Relaxed surfaces of SrGeTeO6 (P312)

Miller indices refer to the conventional cell with roughly a = 5.1 Å, c = 5.4 Å. A slab's termination, or an adsorbate's site, needn't be the most stable one. Unless it was free, the lattice is the bulk crystal's, which may come from another functional.

A (2-1-12) slab (6 Ge, 36 O, 6 Sr and 6 Te atoms), relaxed in r2SCAN+rVV10:
54
Lattice="7.4056 0 0 0 8.78 0 0 0 26.9973" pbc="T T F"
O 1.86 4.417 7.878
O 3.765 2.447 8.54
O 3.781 6.345 8.625
Sr 5.513 4.6 9.001
Te 2.109 2.988 9.101
Ge 2.219 5.835 9.127
O 0.195 2.741 9.249
O 0.315 6.036 9.231
O 7.183 0.005 9.511
O 2.503 4.391 10.319
O 2.043 1.552 10.375
O 2.107 7.188 10.449
Sr 4.065 8.717 10.361
Ge 0.159 1.437 10.672
Te 0.21 7.326 10.687
O 5.748 6.988 11.049
O 5.736 1.711 11.074
O 5.565 4.395 11.413
O 0.452 0.024 11.878
O 0.349 2.683 12.123
O 0.335 6.07 12.165
Te 5.9 2.914 12.596
Ge 5.919 5.831 12.595
Sr 2.105 4.39 12.748
O 4.032 2.744 13.04
O 4.067 5.992 13
O 3.774 8.776 13.207
O 6.298 4.386 13.79
O 6.005 1.602 13.997
O 6.041 7.134 13.957
Sr 0.562 0 14.249
Ge 4.154 1.441 14.402
Te 4.173 7.304 14.401
O 2.332 1.68 14.832
O 2.318 7.073 14.874
O 2.215 4.414 15.119
O 4.507 0.005 15.585
O 4.324 2.598 15.948
O 4.336 6.101 15.923
Te 2.457 2.936 16.31
Ge 2.508 5.827 16.325
O 0.56 2.798 16.548
Sr 6.007 4.327 16.636
O 0.624 5.942 16.623
O 0.164 0.001 16.679
O 2.89 4.395 17.486
O 2.472 7.131 17.748
O 2.352 1.646 17.766
Ge 0.448 1.446 17.87
Te 0.558 7.378 17.896
Sr 4.559 0.21 17.996
O 6.292 1.955 18.373
O 6.308 6.837 18.457
O 0.807 0.027 19.119

A (11-22) slab (6 Ge, 36 O, 6 Sr and 6 Te atoms), relaxed in r2SCAN+rVV10:
54
Lattice="7.4056 0 0 0 8.78 0 0 0 25.2252" pbc="T T F"
O 2.691 4.424 7.481
O 0.533 1.734 7.792
O 0.244 6.668 7.863
O 3.408 1.828 8
O 3.213 6.948 7.991
Sr 5.758 4.622 8.114
Te 1.846 2.881 8.289
Ge 1.685 5.838 8.271
O 0.643 4.264 8.829
O 4.9 8.772 9.477
Sr 7.395 8.597 9.558
Ge 3.806 1.476 9.818
O 5.193 2.785 9.766
O 5.079 6.055 9.839
Te 3.637 7.337 9.816
O 2.125 6.127 10.042
O 2.501 0.076 10.088
O 2.362 2.701 10.088
O 6.627 4.497 11.426
O 6.978 1.72 11.614
O 4.131 1.616 11.673
Te 5.5 2.965 11.681
Ge 5.375 5.886 11.743
O 3.956 7.132 11.714
O 6.79 7.157 11.65
Sr 1.708 4.417 11.772
O 4.228 4.397 11.976
O 0.977 0.007 13.249
Sr 3.497 0.027 13.453
Ge 7.236 1.496 13.482
O 1.249 2.742 13.511
Te 7.11 7.355 13.544
O 5.82 2.767 13.575
O 1.074 6.006 13.552
O 5.632 6.11 13.611
O 5.983 0.107 13.8
O 2.704 4.466 15.137
O 2.843 7.091 15.137
O 3.08 1.737 15.183
O 0.126 1.665 15.386
Te 1.567 2.947 15.409
Ge 1.399 5.866 15.408
O 0.012 7.175 15.46
Sr 5.216 4.207 15.667
O 0.305 4.382 15.749
O 4.562 8.654 16.396
Te 3.359 7.271 16.936
Ge 3.519 1.448 16.955
Sr 6.853 0.232 17.111
O 1.992 2.558 17.234
O 1.797 6.218 17.225
O 4.96 2.278 17.362
O 4.672 6.124 17.433
O 2.514 0.034 17.744

A (0001) slab (6 Ge, 36 O, 6 Sr and 6 Te atoms), relaxed in r2SCAN+rVV10:
54
Lattice="5.0691 0 0 0 8.78 0 0 0 31.5965" pbc="T T F"
Sr 0.037 8.761 8.123
O 4.124 1.668 9.335
O 1.529 2.658 9.282
O 4.446 4.356 9.33
O 1.529 6.177 9.251
O 4.06 7.116 9.315
O 2.027 8.779 9.262
Te 2.529 1.5 10.417
Ge 0.02 2.958 10.368
Te 0.004 5.818 10.356
Ge 2.515 7.284 10.403
O 0.936 1.667 11.477
O 3.532 2.735 11.477
O 0.65 4.376 11.469
O 3.486 6.064 11.454
O 0.952 7.127 11.455
O 3.121 8.761 11.453
Sr 2.55 4.402 13.098
Sr 5.053 8.767 13.097
O 4.125 1.678 14.719
O 1.56 2.737 14.723
O 4.463 4.371 14.73
O 1.583 6.067 14.726
O 4.085 7.112 14.722
O 1.927 8.762 14.714
Te 2.536 1.463 15.792
Ge 0.004 2.926 15.799
Te 5.067 5.853 15.805
Ge 2.531 7.316 15.798
O 0.952 1.677 16.871
O 3.519 2.722 16.875
O 0.607 4.372 16.882
O 3.479 6.068 16.877
O 0.974 7.127 16.874
O 3.141 8.761 16.867
Sr 5.054 0.012 18.498
Sr 2.551 4.377 18.499
O 4.118 1.674 20.143
O 1.583 2.737 20.141
O 4.482 4.371 20.144
O 1.599 6.057 20.119
O 4.071 7.125 20.119
O 1.885 8.766 20.128
Te 2.53 1.428 21.24
Ge 0.02 2.894 21.193
Te 0.005 5.89 21.18
Ge 2.514 7.348 21.228
O 1.005 1.787 22.345
O 3.544 2.726 22.281
O 0.508 4.389 22.334
O 3.48 6.058 22.261
O 1.005 7.048 22.315
O 3.158 8.746 22.267
Sr 2.497 4.371 23.474

A (0001) slab (8 Ge, 48 O, 8 Sr and 8 Te atoms), relaxed in r2SCAN+rVV10 with the first 22 atoms held:
72
Lattice="5.0691 0 0 0 8.78 0 0 0 36.9953" pbc="T T F"
Te 2.535 1.463 15.798
Ge 0 2.927 15.798
Te 0 5.853 15.798
Ge 2.535 7.317 15.798
O 0.948 1.678 16.874
O 3.514 2.73 16.874
O 0.608 4.372 16.874
O 3.482 6.068 16.874
O 0.979 7.12 16.874
O 3.142 8.762 16.874
Sr 0 0 18.498
Sr 2.535 4.39 18.498
O 4.121 1.678 20.121
O 1.556 2.73 20.121
O 4.461 4.372 20.121
O 1.587 6.068 20.121
O 4.09 7.12 20.121
O 1.927 8.762 20.121
Te 2.535 1.463 21.197
Ge 0 2.927 21.197
Te 0 5.853 21.197
Ge 2.535 7.317 21.197
Sr 0.037 8.761 8.123
O 4.124 1.667 9.336
O 1.529 2.657 9.282
O 4.446 4.356 9.331
O 1.53 6.176 9.251
O 4.06 7.115 9.315
O 2.026 8.779 9.262
Te 2.529 1.5 10.416
Ge 0.02 2.958 10.369
Te 0.004 5.818 10.357
Ge 2.515 7.284 10.403
O 0.936 1.668 11.478
O 3.532 2.734 11.478
O 0.65 4.375 11.469
O 3.485 6.063 11.454
O 0.952 7.128 11.455
O 3.121 8.761 11.453
Sr 2.547 4.399 13.098
Sr 5.056 8.772 13.098
O 4.123 1.676 14.724
O 1.558 2.732 14.724
O 4.463 4.371 14.724
O 1.585 6.07 14.721
O 4.087 7.117 14.721
O 1.927 8.762 14.721
O 0.95 1.68 22.274
O 3.517 2.727 22.274
O 0.607 4.372 22.275
O 3.481 6.066 22.272
O 0.977 7.122 22.272
O 3.141 8.761 22.272
Sr 5.056 0.009 23.897
Sr 2.548 4.382 23.897
O 4.118 1.673 25.542
O 1.583 2.738 25.541
O 4.482 4.371 25.542
O 1.598 6.058 25.517
O 4.071 7.124 25.517
O 1.884 8.765 25.527
Te 2.531 1.428 26.638
Ge 0.02 2.894 26.592
Te 0.005 5.89 26.579
Ge 2.515 7.348 26.627
O 1.005 1.786 27.744
O 3.544 2.725 27.681
O 0.508 4.389 27.733
O 3.479 6.057 27.659
O 1.006 7.047 27.713
O 3.158 8.746 27.665
Sr 2.497 4.371 28.873
